Relaxed structures from a DFT study of interstitial F in amorphous InGaZnO4 of low density (5.53 g/cm³)

They can include metastable forms and reference structures, such as a clean host or a free molecule. Learned potentials proposed many of the starting structures, and made any amorphous part.

A periodic cell (FGa24In24O96Zn24, charge -1), relaxed in r2SCAN:
169
Lattice="13.2654 0 0 0 13.2654 0 0 0 13.2654" pbc="T T T"
O 3.208 5.664 0.036
In 7.6 1.787 0.061
O 11.401 3.048 0.192
Ga 2.831 1.715 0.313
Zn 10.41 9.518 0.639
Zn 13.15 2.229 0.742
O 5.579 4.112 0.842
O 6.721 8.691 0.828
O 8.733 10.732 1.014
O 6.309 0.437 1.083
O 3.647 8.663 1.061
Zn 9.942 5.936 1.217
O 4.184 11.979 1.249
O 1.945 0.408 1.337
O 7.947 5.721 1.273
In 10.039 12.417 1.284
In 5.125 10.033 1.41
Ga 2.328 11.837 1.357
Zn 3.823 4.651 1.589
O 3.178 2.851 1.715
O 9.417 7.807 1.742
O 12.134 12.519 1.738
O 8.173 2.783 1.836
Zn 10.234 3.049 1.832
Ga 7.56 7.427 1.818
Ga 7.077 4.258 1.883
O 11.244 9.797 2.343
Ga 5.414 13.032 2.53
O 10.232 1.261 2.565
O 10.704 4.768 2.555
O 0.157 2.172 2.668
Zn 3.409 7.784 2.707
O 1.43 11.02 2.714
Zn 8.062 10.723 2.853
O 4.022 5.96 2.968
Zn 12.699 10.907 2.968
O 6.155 11.216 2.994
In 2.289 1.601 3.107
Ga 10.188 8.607 3.228
In 12.083 0.706 3.337
O 9.178 12.259 3.31
O 6.595 7.363 3.4
O 3.91 9.876 3.526
O 3.928 0.34 3.594
O 6.649 4.5 3.713
In 8.468 0.975 3.777
O 6.449 0.559 4.02
Ga 5.509 5.986 4.011
O 8.731 9.353 4.05
O 11.236 7.374 4.098
O 2.137 8.01 4.099
Ga 2 9.903 4.126
Ga 10.967 5.535 4.165
Zn 13.257 3.189 4.518
O 12.2 12.295 4.51
O 0.044 9.756 4.561
Ga 5.222 10.616 4.558
O 1.835 2.665 4.76
O 8.965 2.717 4.926
Zn 7.386 8.302 4.912
Zn 10.232 11.856 4.931
Ga 7.982 4.266 5.004
O 9.264 5.64 4.963
O 11.904 1.911 5.108
O 12.439 4.863 5.079
Ga 4.944 0.458 5.16
O 4.819 6.26 5.679
In 2.833 6.976 5.713
In 12.104 8.473 5.657
O 5.936 9.384 5.68
O 2.071 10.93 5.721
O 9.382 0.2 5.832
O 4.883 11.973 5.803
O 10.892 10.385 5.934
Ga 10.341 1.856 5.97
In 13.214 11.307 6.055
O 4.515 1.874 6.221
O 1.98 5.172 6.298
In 2.844 3.274 6.447
O 0.336 7.276 6.472
O 7.126 4.386 6.606
Ga 0.156 5.46 6.554
O 7.599 7.328 6.61
Ga 9.238 6.524 6.651
O 10.563 7.757 6.999
In 3.563 10.806 7.136
O 2.933 8.454 7.216
Zn 5.815 5.668 7.292
O 1.343 2.485 7.622
O 9.784 5.105 7.633
In 6.387 8.793 7.648
O 12.878 9.793 7.607
Zn 8.593 0.457 7.654
In 10.058 9.65 7.657
O 10.008 2.048 7.764
Ga 5.408 2.46 7.769
O 4.411 4.083 7.811
Zn 1.012 8.526 7.791
O 7.135 1.855 7.873
O 13.02 12.409 7.857
O 8.072 9.969 7.97
In 8.419 3.534 8.094
O 12.864 4.867 8.175
O 2.752 12.364 8.24
In 1.156 0.575 8.379
O 4.806 9.905 8.6
O 5.492 7.111 8.655
Ga 12.621 10.997 9.031
Ga 0.334 3.413 9.103
O 4.769 1.55 9.218
In 3.493 7.904 9.211
O 7.978 12.845 9.243
F 6.897 4.534 9.321
In 10.93 5.318 9.342
O 10.817 10.627 9.323
O 12.943 1.66 9.507
Zn 3.542 4.621 9.454
Zn 10.924 2.227 9.605
O 1.456 8.656 9.641
Zn 7.94 10.876 9.598
Zn 6.303 0.526 9.712
O 9.348 3.66 9.978
Ga 3.243 12.437 10.012
O 1.943 3.479 10.077
O 2.597 6.192 10.133
O 11.743 7.114 10.273
O 2.137 0.594 10.358
O 12.03 3.842 10.397
O 9.144 6.29 10.395
O 5.042 12.357 10.49
Zn 3.611 2.075 10.642
Zn 6.251 7.361 10.563
O 6.978 9.24 10.624
O 10.276 0.789 10.688
In 0.532 7.091 10.751
In 5.065 10.211 10.777
O 3.006 10.775 10.791
O 13.251 11.046 10.758
Ga 8.108 4.781 10.887
O 4.427 8.205 11.124
Ga 8.74 13.197 11.135
Zn 0.626 1.505 11.234
Zn 10.512 10.537 11.194
O 4.251 3.917 11.273
O 8.673 11.343 11.333
Ga 1.441 10.09 11.425
Ga 10.302 7.185 11.512
O 7.043 0.614 11.611
O 6.641 5.868 11.609
In 2.154 4.517 11.933
O 7.378 3.478 12.101
O 0.387 5.533 12.093
O 9.783 8.839 12.139
O 1.317 8.438 12.242
Ga 5.728 4.404 12.282
Zn 11.98 4.562 12.275
O 4.031 1.161 12.371
Zn 10.877 1.509 12.367
O 12.725 0.81 12.6
In 7.756 9.832 12.599
In 5.371 12.86 12.638
O 1.428 2.645 12.748
In 3.172 7.589 12.673
O 5.812 10.803 12.724
O 10.734 5.964 12.79
O 11.102 11.164 12.893
In 12.903 12.085 12.996
O 9.298 0.515 13.123
O 1.48 11.229 13.072

A periodic cell (FGa24In24O96Zn24, charge -1), relaxed in HSE06:
169
Lattice="13.2654 0 0 0 13.2654 0 0 0 13.2654" pbc="T T T"
O 3.178 5.671 0.022
In 7.601 1.781 0.055
O 11.412 3.043 0.201
Ga 2.828 1.712 0.315
Zn 10.414 9.524 0.637
Zn 13.156 2.231 0.746
O 5.579 4.144 0.829
O 6.737 8.73 0.845
O 8.741 10.744 1.006
O 6.289 0.451 1.072
O 3.674 8.642 1.056
Zn 9.945 5.953 1.225
O 7.945 5.752 1.254
O 4.178 11.968 1.254
In 10.032 12.418 1.29
O 1.959 0.408 1.353
In 5.119 10.037 1.405
Ga 2.325 11.838 1.366
Zn 3.818 4.66 1.571
O 3.176 2.852 1.708
O 12.11 12.524 1.748
O 8.184 2.823 1.772
Zn 10.227 3.052 1.837
Ga 7.566 7.448 1.819
O 9.42 7.819 1.751
Ga 7.086 4.282 1.853
O 11.262 9.785 2.339
Ga 5.42 13.035 2.525
O 10.215 1.269 2.603
O 10.699 4.779 2.562
O 0.157 2.14 2.676
Zn 3.404 7.772 2.705
O 1.436 11.007 2.72
Zn 8.063 10.724 2.847
O 4.033 5.956 2.962
Zn 12.706 10.897 2.982
O 6.15 11.221 2.987
In 2.302 1.614 3.104
Ga 10.2 8.612 3.23
In 12.069 0.7 3.347
O 9.191 12.249 3.314
O 6.604 7.361 3.396
O 3.913 9.878 3.522
O 3.946 0.365 3.582
O 6.677 4.513 3.691
In 8.483 0.938 3.83
O 6.462 0.556 4.017
Ga 5.52 5.981 3.997
O 8.738 9.353 4.038
O 11.238 7.387 4.118
O 2.158 8.006 4.118
Ga 2.009 9.896 4.136
Ga 10.985 5.547 4.164
Zn 13.259 3.176 4.509
Ga 5.218 10.622 4.548
O 12.221 12.295 4.52
O 0.054 9.755 4.583
O 1.844 2.659 4.755
O 8.958 2.708 4.931
Zn 7.387 8.313 4.905
Zn 10.253 11.853 4.941
Ga 7.999 4.271 4.99
O 9.292 5.629 4.979
Ga 4.952 0.469 5.149
O 11.902 1.902 5.112
O 12.451 4.858 5.067
O 4.824 6.251 5.66
In 2.848 6.958 5.716
In 12.102 8.482 5.678
O 5.945 9.407 5.674
O 2.09 10.911 5.736
O 9.386 0.202 5.832
O 4.878 11.983 5.786
Ga 10.342 1.862 5.969
O 10.891 10.381 5.953
In 13.239 11.307 6.058
O 4.509 1.867 6.22
O 1.978 5.166 6.285
In 2.835 3.265 6.443
Ga 0.156 5.453 6.548
O 0.305 7.264 6.484
O 7.153 4.416 6.591
O 7.607 7.35 6.604
Ga 9.236 6.531 6.653
O 10.546 7.777 6.999
In 3.579 10.844 7.142
O 2.941 8.402 7.228
Zn 5.815 5.671 7.279
O 1.358 2.468 7.627
In 6.373 8.802 7.631
O 12.913 9.801 7.593
Zn 8.578 0.486 7.658
O 9.775 5.131 7.658
In 10.032 9.655 7.654
O 7.13 1.881 7.842
O 9.996 2.058 7.753
Ga 5.397 2.45 7.769
O 4.4 4.068 7.802
Zn 1.023 8.511 7.785
O 13.042 12.401 7.856
O 8.058 9.957 7.987
In 8.416 3.55 8.078
O 12.857 4.84 8.158
O 2.757 12.377 8.246
In 1.151 0.575 8.388
O 5.494 7.132 8.645
O 4.803 9.924 8.584
Ga 12.625 10.983 9.019
Ga 0.328 3.408 9.096
O 4.781 1.552 9.228
In 3.483 7.88 9.212
O 7.967 12.853 9.245
F 6.888 4.538 9.303
In 10.926 5.319 9.35
O 10.827 10.604 9.309
O 12.941 1.666 9.504
Zn 3.534 4.6 9.454
Zn 10.905 2.232 9.604
O 1.454 8.622 9.641
Zn 7.915 10.883 9.601
Zn 6.293 0.514 9.732
O 9.321 3.652 9.96
Ga 3.233 12.431 10.018
O 1.928 3.474 10.08
O 2.601 6.178 10.125
O 11.747 7.101 10.282
O 2.128 0.586 10.354
O 12.008 3.846 10.391
O 9.163 6.261 10.432
O 5.027 12.346 10.5
Zn 3.61 2.06 10.649
Zn 6.238 7.369 10.559
O 6.955 9.257 10.647
O 10.26 0.804 10.702
O 13.247 11.025 10.746
In 0.529 7.093 10.761
In 5.045 10.206 10.778
O 2.994 10.775 10.801
Ga 8.095 4.768 10.877
O 4.406 8.207 11.118
Ga 8.739 13.193 11.134
Zn 0.622 1.504 11.234
Zn 10.516 10.526 11.189
O 4.235 3.904 11.281
O 8.681 11.343 11.325
Ga 1.43 10.095 11.437
Ga 10.313 7.183 11.525
O 7.045 0.596 11.625
O 6.627 5.855 11.582
In 2.147 4.514 11.923
O 7.359 3.463 12.086
O 0.392 5.528 12.075
O 9.781 8.838 12.136
O 1.323 8.44 12.241
Ga 5.722 4.397 12.267
Zn 11.975 4.568 12.277
O 4.014 1.134 12.375
Zn 10.882 1.493 12.387
O 12.732 0.797 12.604
In 7.753 9.855 12.6
In 5.367 12.856 12.642
O 1.434 2.644 12.749
In 3.166 7.59 12.674
O 5.801 10.809 12.722
O 10.771 5.994 12.816
O 11.108 11.166 12.889
In 12.891 12.087 13.023
O 9.297 0.514 13.141
O 1.458 11.233 13.087
